Relaxed structures: P63/mmc MoS2(0001) on R-3 SbI3(01-12)

14 cells of MoS2(0001) on 2 of SbI3(01-12), with [5-4-10] along [01-1-1]; the film is strained by +2.2% and −3.1% in the plane and +0.8% along its normal. The learned potential PET-MAD placed the film on the substrate, for up to three pairs of terminations. DFT then relaxed up to 6 Å on each side of the interface, with the rest of the substrate held and the rest of the film rigid, and the same atoms of each slab alone.

The interface (48 I, 56 Mo, 112 S and 16 Sb atoms), relaxed in r2SCAN+rVV10:
232
Lattice="0 8.1366 0 -14.8629 0 0 0 0 60.48" pbc="T T F"
I -12.297 1.268 7.805
I -4.866 1.268 7.805
I -13.664 5.223 7.883
I -6.232 5.223 7.883
Sb -14.694 7.597 8.826
Sb -7.263 7.597 8.826
I -8.691 2.467 9.635
I -1.26 2.467 9.635
I -9.856 6.396 9.67
I -2.425 6.396 9.67
Sb -10.973 1.032 10.455
Sb -3.541 1.032 10.455
I -12.355 3.516 11.44
I -4.923 3.516 11.44
I -13.69 7.474 11.427
I -6.258 7.474 11.427
I -9.944 0.529 13.321
I -2.512 0.529 13.321
I -8.668 4.684 13.29
I -1.237 4.684 13.29
Sb -11.147 3.129 14.206
Sb -3.716 3.129 14.206
I -13.587 1.659 15.141
I -6.156 1.659 15.141
I -12.423 5.783 15.061
I -4.992 5.783 15.061
Sb -7.431 4.312 15.997
Sb 0 4.312 15.997
I -9.911 2.758 16.912
I -2.479 2.758 16.912
I -8.635 6.912 16.881
I -1.203 6.912 16.881
I -13.66 3.923 18.789
I -6.228 3.923 18.789
I -12.384 8.077 18.759
I -4.952 8.077 18.759
Sb -7.431 6.523 19.674
Sb 0 6.523 19.674
I -8.707 1.04 20.529
I -1.276 1.04 20.529
I -9.871 5.052 20.609
I -2.44 5.052 20.609
Sb -11.147 7.706 21.465
Sb -3.716 7.706 21.465
I -12.351 2.169 22.349
I -4.919 2.169 22.349
I -13.626 6.151 22.38
I -6.195 6.151 22.38
I -8.5 3.263 24.238
I -9.949 7.307 24.236
I -2.477 7.292 24.202
I -1.051 3.273 24.299
Sb -11.265 1.678 25.192
Sb -3.816 1.652 25.179
I -4.927 4.426 26.032
I -6.071 0.213 26.116
I -12.391 4.451 26.123
I -13.519 0.275 26.178
Sb -7.491 3.188 26.847
Sb -0.113 3.261 26.933
I -8.611 5.598 27.62
I -1.297 5.684 27.602
I -9.861 1.387 27.77
I -2.49 1.383 27.789
S -13.893 0.167 30.985
S -10.728 0.742 31.021
S -7.54 1.331 30.978
S -4.353 1.914 30.972
S -1.146 2.5 30.977
S -12.834 3.076 30.986
S -9.663 3.66 30.989
S -6.473 4.238 30.967
S -3.283 4.816 30.967
S -0.078 5.396 30.999
S -11.777 5.983 30.992
S -8.604 6.579 31.002
S -5.411 7.145 30.963
S -2.215 7.718 30.974
Mo -5.769 0.765 32.531
Mo -2.584 1.347 32.523
Mo -14.258 1.925 32.546
Mo -7.892 3.093 32.537
Mo -4.707 3.672 32.53
Mo -1.521 4.255 32.536
Mo -6.83 5.999 32.531
Mo -3.647 6.575 32.526
Mo -0.458 7.157 32.542
Mo -8.955 0.19 32.561
Mo -11.078 2.509 32.557
Mo -13.194 4.83 32.558
Mo -10.015 5.418 32.553
Mo -12.143 7.734 32.565
S -13.911 0.169 34.111
S -10.718 0.753 34.123
S -7.52 1.34 34.101
S -4.343 1.913 34.087
S -1.168 2.493 34.092
S -12.841 3.071 34.113
S -9.646 3.657 34.108
S -6.465 4.242 34.09
S -3.286 4.821 34.089
S -0.104 5.399 34.107
S -11.774 5.977 34.119
S -8.583 6.563 34.11
S -5.404 7.144 34.088
S -2.23 7.727 34.088
S -8.993 0.213 37.224
S -5.808 0.794 37.224
S -2.623 1.375 37.224
S -14.301 1.956 37.224
S -11.116 2.537 37.224
S -7.931 3.119 37.224
S -4.746 3.7 37.224
S -1.562 4.281 37.224
S -13.24 4.862 37.224
S -10.055 5.443 37.224
S -6.87 6.024 37.224
S -3.685 6.606 37.224
S -0.5 7.187 37.224
S -12.178 7.768 37.224
Mo -13.94 0.199 38.784
Mo -10.755 0.781 38.784
Mo -7.571 1.362 38.784
Mo -4.386 1.943 38.784
Mo -1.201 2.524 38.784
Mo -12.879 3.105 38.784
Mo -9.694 3.687 38.784
Mo -6.509 4.268 38.784
Mo -3.324 4.849 38.784
Mo -0.139 5.43 38.784
Mo -11.817 6.011 38.784
Mo -8.632 6.592 38.784
Mo -5.447 7.174 38.784
Mo -2.262 7.755 38.784
S -8.993 0.213 40.344
S -5.808 0.794 40.344
S -2.623 1.375 40.344
S -14.301 1.956 40.344
S -11.116 2.537 40.344
S -7.931 3.119 40.344
S -4.746 3.7 40.344
S -1.561 4.281 40.344
S -13.239 4.862 40.344
S -10.054 5.443 40.344
S -6.87 6.024 40.344
S -3.685 6.606 40.344
S -0.5 7.187 40.344
S -12.178 7.768 40.344
S -13.941 0.206 43.476
S -10.756 0.788 43.476
S -7.571 1.369 43.476
S -4.386 1.95 43.476
S -1.202 2.531 43.476
S -12.88 3.112 43.476
S -9.695 3.694 43.476
S -6.51 4.275 43.476
S -3.325 4.856 43.476
S -0.14 5.437 43.476
S -11.818 6.018 43.476
S -8.633 6.6 43.476
S -5.448 7.181 43.476
S -2.263 7.762 43.476
Mo -8.994 0.22 45.036
Mo -5.809 0.801 45.036
Mo -2.624 1.382 45.036
Mo -14.302 1.963 45.036
Mo -11.117 2.545 45.036
Mo -7.932 3.126 45.036
Mo -4.747 3.707 45.036
Mo -1.562 4.288 45.036
Mo -13.24 4.869 45.036
Mo -10.055 5.45 45.036
Mo -6.87 6.032 45.036
Mo -3.685 6.613 45.036
Mo -0.5 7.194 45.036
Mo -12.179 7.775 45.036
S -13.941 0.206 46.596
S -10.756 0.787 46.596
S -7.571 1.369 46.596
S -4.386 1.95 46.596
S -1.201 2.531 46.596
S -12.879 3.112 46.596
S -9.695 3.693 46.596
S -6.51 4.274 46.596
S -3.325 4.856 46.596
S -0.14 5.437 46.596
S -11.818 6.018 46.596
S -8.633 6.599 46.596
S -5.448 7.18 46.596
S -2.263 7.762 46.596
S -8.992 0.231 49.644
S -5.807 0.812 49.644
S -2.622 1.393 49.644
S -14.3 1.974 49.644
S -11.115 2.555 49.644
S -7.93 3.137 49.644
S -4.745 3.718 49.644
S -1.561 4.299 49.644
S -13.239 4.88 49.644
S -10.054 5.461 49.644
S -6.869 6.043 49.644
S -3.684 6.624 49.644
S -0.499 7.205 49.644
S -12.177 7.786 49.644
Mo -13.939 0.215 51.204
Mo -10.754 0.796 51.204
Mo -7.569 1.377 51.204
Mo -4.385 1.959 51.204
Mo -1.2 2.54 51.204
Mo -12.878 3.121 51.204
Mo -9.693 3.702 51.204
Mo -6.508 4.283 51.204
Mo -3.323 4.865 51.204
Mo -0.138 5.446 51.204
Mo -11.816 6.027 51.204
Mo -8.631 6.608 51.204
Mo -5.446 7.189 51.204
Mo -2.261 7.771 51.204
S -8.991 0.229 52.764
S -5.806 0.81 52.764
S -2.621 1.391 52.764
S -14.299 1.972 52.764
S -11.114 2.554 52.764
S -7.929 3.135 52.764
S -4.744 3.716 52.764
S -1.559 4.297 52.764
S -13.237 4.878 52.764
S -10.052 5.46 52.764
S -6.867 6.041 52.764
S -3.682 6.622 52.764
S -0.497 7.203 52.764
S -12.175 7.784 52.764

The strained slab of P63/mmc MoS2(0001) alone (56 Mo and 112 S atoms), relaxed in r2SCAN+rVV10:
168
Lattice="0 8.1366 0 -14.8629 0 0 0 0 35.84" pbc="T T F"
S -13.903 0.173 7.067
S -10.718 0.754 7.067
S -7.533 1.335 7.067
S -4.348 1.916 7.067
S -1.163 2.497 7.067
S -12.841 3.079 7.067
S -9.657 3.661 7.067
S -6.471 4.241 7.067
S -3.287 4.822 7.066
S -0.101 5.404 7.067
S -11.78 5.984 7.067
S -8.595 6.566 7.067
S -5.41 7.147 7.067
S -2.224 7.729 7.067
Mo -8.955 0.185 8.627
Mo -5.771 0.767 8.627
Mo -2.586 1.348 8.627
Mo -14.264 1.929 8.627
Mo -11.079 2.51 8.627
Mo -7.894 3.091 8.627
Mo -4.709 3.673 8.626
Mo -1.524 4.254 8.626
Mo -13.202 4.835 8.627
Mo -10.017 5.416 8.627
Mo -6.832 5.997 8.626
Mo -3.647 6.579 8.627
Mo -0.463 7.16 8.627
Mo -12.141 7.741 8.627
S -13.902 0.173 10.185
S -10.718 0.754 10.186
S -7.533 1.335 10.186
S -4.348 1.917 10.186
S -1.163 2.498 10.185
S -12.841 3.079 10.186
S -9.655 3.66 10.185
S -6.471 4.241 10.186
S -3.287 4.823 10.186
S -0.101 5.404 10.186
S -11.779 5.984 10.186
S -8.594 6.566 10.186
S -5.409 7.146 10.186
S -2.224 7.729 10.186
S -8.945 0.184 13.234
S -5.76 0.766 13.234
S -2.575 1.347 13.234
S -14.253 1.928 13.234
S -11.068 2.509 13.234
S -7.883 3.09 13.234
S -4.698 3.672 13.234
S -1.513 4.253 13.234
S -13.191 4.834 13.234
S -10.006 5.415 13.234
S -6.821 5.996 13.234
S -3.636 6.577 13.234
S -0.452 7.159 13.234
S -12.13 7.74 13.234
Mo -13.892 0.171 14.794
Mo -10.707 0.752 14.794
Mo -7.522 1.334 14.794
Mo -4.337 1.915 14.794
Mo -1.152 2.496 14.794
Mo -12.83 3.077 14.794
Mo -9.646 3.658 14.794
Mo -6.461 4.24 14.794
Mo -3.276 4.821 14.794
Mo -0.091 5.402 14.794
Mo -11.769 5.983 14.794
Mo -8.584 6.564 14.794
Mo -5.399 7.146 14.794
Mo -2.214 7.727 14.794
S -8.945 0.184 16.354
S -5.76 0.766 16.354
S -2.575 1.347 16.354
S -14.253 1.928 16.354
S -11.068 2.509 16.354
S -7.883 3.09 16.354
S -4.698 3.671 16.354
S -1.513 4.253 16.354
S -13.191 4.834 16.354
S -10.006 5.415 16.354
S -6.821 5.996 16.354
S -3.636 6.577 16.354
S -0.451 7.159 16.354
S -12.129 7.74 16.354
S -13.893 0.178 19.487
S -10.708 0.759 19.487
S -7.523 1.341 19.487
S -4.338 1.922 19.487
S -1.153 2.503 19.487
S -12.831 3.084 19.487
S -9.646 3.665 19.487
S -6.461 4.247 19.487
S -3.277 4.828 19.487
S -0.092 5.409 19.487
S -11.77 5.99 19.487
S -8.585 6.571 19.487
S -5.4 7.153 19.487
S -2.215 7.734 19.487
Mo -8.945 0.192 21.047
Mo -5.76 0.773 21.047
Mo -2.576 1.354 21.047
Mo -14.254 1.935 21.047
Mo -11.069 2.516 21.047
Mo -7.884 3.098 21.047
Mo -4.699 3.679 21.047
Mo -1.514 4.26 21.047
Mo -13.192 4.841 21.047
Mo -10.007 5.422 21.047
Mo -6.822 6.003 21.047
Mo -3.637 6.585 21.047
Mo -0.452 7.166 21.047
Mo -12.13 7.747 21.047
S -13.893 0.178 22.607
S -10.708 0.759 22.607
S -7.523 1.34 22.607
S -4.338 1.921 22.607
S -1.153 2.503 22.607
S -12.831 3.084 22.607
S -9.646 3.665 22.607
S -6.461 4.246 22.607
S -3.276 4.827 22.607
S -0.091 5.409 22.607
S -11.769 5.99 22.607
S -8.585 6.571 22.607
S -5.4 7.152 22.607
S -2.215 7.733 22.607
S -8.944 0.202 25.654
S -5.759 0.784 25.654
S -2.574 1.365 25.654
S -14.252 1.946 25.654
S -11.067 2.527 25.654
S -7.882 3.108 25.654
S -4.697 3.69 25.654
S -1.512 4.271 25.654
S -13.19 4.852 25.654
S -10.005 5.433 25.654
S -6.82 6.014 25.654
S -3.635 6.596 25.654
S -0.451 7.177 25.654
S -12.129 7.758 25.654
Mo -13.891 0.187 27.214
Mo -10.706 0.768 27.214
Mo -7.521 1.349 27.214
Mo -4.336 1.93 27.214
Mo -1.151 2.512 27.214
Mo -12.829 3.093 27.214
Mo -9.644 3.674 27.214
Mo -6.459 4.255 27.214
Mo -3.275 4.836 27.214
Mo -0.09 5.418 27.214
Mo -11.768 5.999 27.214
Mo -8.583 6.58 27.214
Mo -5.398 7.161 27.214
Mo -2.213 7.742 27.214
S -8.942 0.201 28.774
S -5.757 0.782 28.774
S -2.572 1.363 28.774
S -14.25 1.944 28.774
S -11.065 2.526 28.774
S -7.88 3.107 28.774
S -4.696 3.688 28.774
S -1.511 4.269 28.774
S -13.189 4.85 28.774
S -10.004 5.431 28.774
S -6.819 6.013 28.774
S -3.634 6.594 28.774
S -0.449 7.175 28.774
S -12.127 7.756 28.774
